Relaxed structures: R-3m RbSmS2(0001) on P63/mmc MoTe2(0001)

6 cells of RbSmS2(0001) on 8 of MoTe2(0001), with [1-100] along [11-20]; the film is strained by −1.1% and −1.1% in the plane and +0.8% along its normal. The learned potential PET-MAD placed the film on the substrate, for up to three pairs of terminations. DFT then relaxed up to 6 Å on each side of the interface, with the rest of the substrate held and the rest of the film rigid, and the same atoms of each slab alone.

The interface (32 Mo, 18 Rb, 36 S, 18 Sm and 64 Te atoms), relaxed in r2SCAN+rVV10:
168
Lattice="7.0916 0 0 0 12.2831 0 0 0 64" pbc="T T F"
Te 1.768 1.024 6.738
Te 5.314 1.024 6.738
Te 3.541 4.094 6.738
Te 7.087 4.094 6.738
Te 1.768 7.165 6.738
Te 5.314 7.165 6.738
Te 3.541 10.236 6.738
Te 7.087 10.236 6.738
Mo 3.539 2.048 8.527
Mo 7.085 2.048 8.527
Mo 1.766 5.119 8.527
Mo 5.312 5.119 8.527
Mo 3.539 8.19 8.527
Mo 7.085 8.19 8.527
Mo 1.766 11.26 8.527
Mo 5.312 11.26 8.527
Te 1.767 1.024 10.321
Te 5.313 1.024 10.321
Te 3.54 4.094 10.321
Te 7.086 4.094 10.321
Te 1.767 7.165 10.321
Te 5.313 7.165 10.321
Te 3.54 10.236 10.321
Te 7.086 10.236 10.321
Te 0 2.047 13.799
Te 3.546 2.047 13.799
Te 1.773 5.118 13.799
Te 5.319 5.118 13.799
Te 0 8.189 13.799
Te 3.546 8.189 13.799
Te 1.773 11.259 13.799
Te 5.319 11.259 13.799
Mo 1.773 1.024 15.594
Mo 5.319 1.024 15.594
Mo 0 4.094 15.594
Mo 3.546 4.094 15.594
Mo 1.773 7.165 15.594
Mo 5.319 7.165 15.594
Mo 0 10.236 15.594
Mo 3.546 10.236 15.594
Te 0 2.047 17.39
Te 3.546 2.047 17.39
Te 1.773 5.118 17.39
Te 5.319 5.118 17.39
Te 0 8.189 17.39
Te 3.546 8.189 17.39
Te 1.773 11.259 17.39
Te 5.319 11.259 17.39
Te 1.773 1.024 20.919
Te 5.319 1.024 20.919
Te 0 4.094 20.919
Te 3.546 4.094 20.919
Te 1.773 7.165 20.919
Te 5.319 7.165 20.919
Te 0 10.236 20.919
Te 3.546 10.236 20.919
Mo 0 2.047 22.714
Mo 3.546 2.047 22.714
Mo 1.773 5.118 22.714
Mo 5.319 5.118 22.714
Mo 0 8.189 22.714
Mo 3.546 8.189 22.714
Mo 1.773 11.259 22.714
Mo 5.319 11.259 22.714
Te 1.773 1.024 24.509
Te 5.319 1.024 24.509
Te 0 4.094 24.509
Te 3.546 4.094 24.509
Te 1.773 7.165 24.509
Te 5.319 7.165 24.509
Te 0 10.236 24.509
Te 3.546 10.236 24.509
Te 0.007 2.04 27.986
Te 3.549 2.043 28
Te 1.778 5.122 27.974
Te 5.337 5.12 27.985
Te 0.01 8.204 27.981
Te 3.547 8.195 27.994
Te 1.777 11.26 27.996
Te 5.329 11.26 28.004
Mo 1.765 1.018 29.794
Mo 5.335 1.029 29.793
Mo 0.025 4.083 29.779
Mo 3.546 4.112 29.772
Mo 1.761 7.159 29.78
Mo 5.341 7.176 29.773
Mo 0.015 10.233 29.8
Mo 3.545 10.246 29.793
Te 5.341 5.122 31.538
Te 3.547 8.174 31.546
Te 0.006 2.052 31.592
Te 3.546 2.068 31.55
Te 1.781 5.121 31.577
Te 0.005 8.187 31.588
Te 1.782 11.261 31.598
Te 5.326 11.261 31.579
Rb 4.299 0.98 35.026
Rb 4.167 5.098 35.035
Rb 4.282 9.232 35.029
S 1.924 1.008 37.105
S 5.426 3.058 37.084
S 1.901 5.103 37.132
S 5.424 7.148 37.082
S 1.921 9.198 37.108
S 5.443 11.245 37.103
Sm 6.655 1.012 38.574
Sm 3.066 3.053 38.625
Sm 6.638 5.104 38.575
Sm 3.065 7.152 38.626
Sm 6.653 9.193 38.574
Sm 3.07 11.245 38.624
S 4.287 1.009 40.141
S 0.701 3.056 40.133
S 4.279 5.103 40.144
S 0.7 7.15 40.133
S 4.286 9.197 40.142
S 0.706 11.244 40.13
Rb 1.902 1.008 42.442
Rb 5.448 3.055 42.442
Rb 1.902 5.103 42.442
Rb 5.448 7.15 42.442
Rb 1.902 9.197 42.442
Rb 5.448 11.244 42.442
S 6.629 1.009 44.765
S 3.083 3.056 44.765
S 6.629 5.103 44.765
S 3.083 7.15 44.765
S 6.629 9.197 44.765
S 3.083 11.245 44.765
Sm 4.266 1.009 46.289
Sm 0.72 3.056 46.289
Sm 4.266 5.103 46.289
Sm 0.72 7.15 46.289
Sm 4.266 9.197 46.289
Sm 0.72 11.245 46.289
S 1.902 1.008 47.813
S 5.447 3.055 47.813
S 1.902 5.103 47.813
S 5.447 7.15 47.813
S 1.902 9.197 47.813
S 5.447 11.244 47.813
Rb 6.63 1.008 50.135
Rb 3.084 3.055 50.135
Rb 6.63 5.103 50.135
Rb 3.084 7.15 50.135
Rb 6.63 9.197 50.135
Rb 3.084 11.244 50.135
S 4.246 1.008 52.438
S 0.735 3.055 52.438
S 4.246 5.103 52.438
S 0.735 7.15 52.438
S 4.246 9.197 52.438
S 0.735 11.244 52.438
Sm 1.878 1.003 53.928
Sm 5.468 3.052 53.879
Sm 1.878 5.098 53.928
Sm 5.468 7.146 53.879
Sm 1.878 9.192 53.928
Sm 5.468 11.241 53.879
S 6.619 1.008 55.339
S 6.619 5.102 55.339
S 6.619 9.196 55.339
S 3.096 3.053 55.365
S 3.096 7.148 55.365
S 3.096 11.242 55.365
Rb 4.286 1.004 57.399
Rb 4.286 5.099 57.399
Rb 4.286 9.193 57.399

The strained slab of R-3m RbSmS2(0001) alone (18 Rb, 36 S and 18 Sm atoms), relaxed in r2SCAN+rVV10:
72
Lattice="7.0916 0 0 0 12.2831 0 0 0 35.84" pbc="T T F"
Rb 4.239 1.01 6.732
Rb 4.239 5.102 6.732
Rb 4.238 9.198 6.731
S 1.914 1.009 8.739
S 5.437 3.056 8.706
S 1.914 5.103 8.74
S 5.436 7.15 8.705
S 1.914 9.198 8.739
S 5.436 11.245 8.705
Sm 6.654 1.009 10.218
Sm 6.654 5.103 10.218
Sm 6.654 9.197 10.218
Sm 3.066 3.056 10.268
Sm 3.066 7.15 10.268
Sm 3.066 11.245 10.268
S 4.288 1.009 11.767
S 0.703 3.056 11.761
S 4.288 5.103 11.767
S 0.703 7.151 11.761
S 4.288 9.198 11.767
S 0.703 11.245 11.761
Rb 1.905 1.009 14.073
Rb 5.451 3.056 14.073
Rb 1.905 5.104 14.073
Rb 5.451 7.151 14.073
Rb 1.905 9.198 14.073
Rb 5.451 11.245 14.073
S 6.632 1.009 16.396
S 3.086 3.057 16.396
S 6.632 5.104 16.396
S 3.086 7.151 16.396
S 6.632 9.198 16.396
S 3.086 11.245 16.396
Sm 4.269 1.009 17.919
Sm 0.723 3.057 17.919
Sm 4.269 5.104 17.919
Sm 0.723 7.151 17.919
Sm 4.269 9.198 17.919
Sm 0.723 11.245 17.919
S 1.905 1.009 19.443
S 5.451 3.056 19.443
S 1.905 5.103 19.443
S 5.451 7.151 19.443
S 1.905 9.198 19.443
S 5.451 11.245 19.443
Rb 6.633 1.009 21.766
Rb 3.087 3.056 21.766
Rb 6.633 5.104 21.766
Rb 3.087 7.151 21.766
Rb 6.633 9.198 21.766
Rb 3.087 11.245 21.766
S 4.25 1.009 24.069
S 0.738 3.056 24.068
S 4.25 5.103 24.069
S 0.738 7.151 24.068
S 4.25 9.198 24.069
S 0.738 11.245 24.068
Sm 5.471 3.053 25.51
Sm 5.471 7.147 25.51
Sm 5.471 11.242 25.51
Sm 1.881 1.004 25.559
Sm 1.881 5.098 25.559
Sm 1.881 9.193 25.559
S 6.622 1.008 26.97
S 3.1 3.054 26.996
S 6.622 5.103 26.97
S 3.1 7.149 26.996
S 6.622 9.197 26.97
S 3.1 11.243 26.996
Rb 4.289 1.005 29.03
Rb 4.289 5.099 29.03
Rb 4.289 9.194 29.03
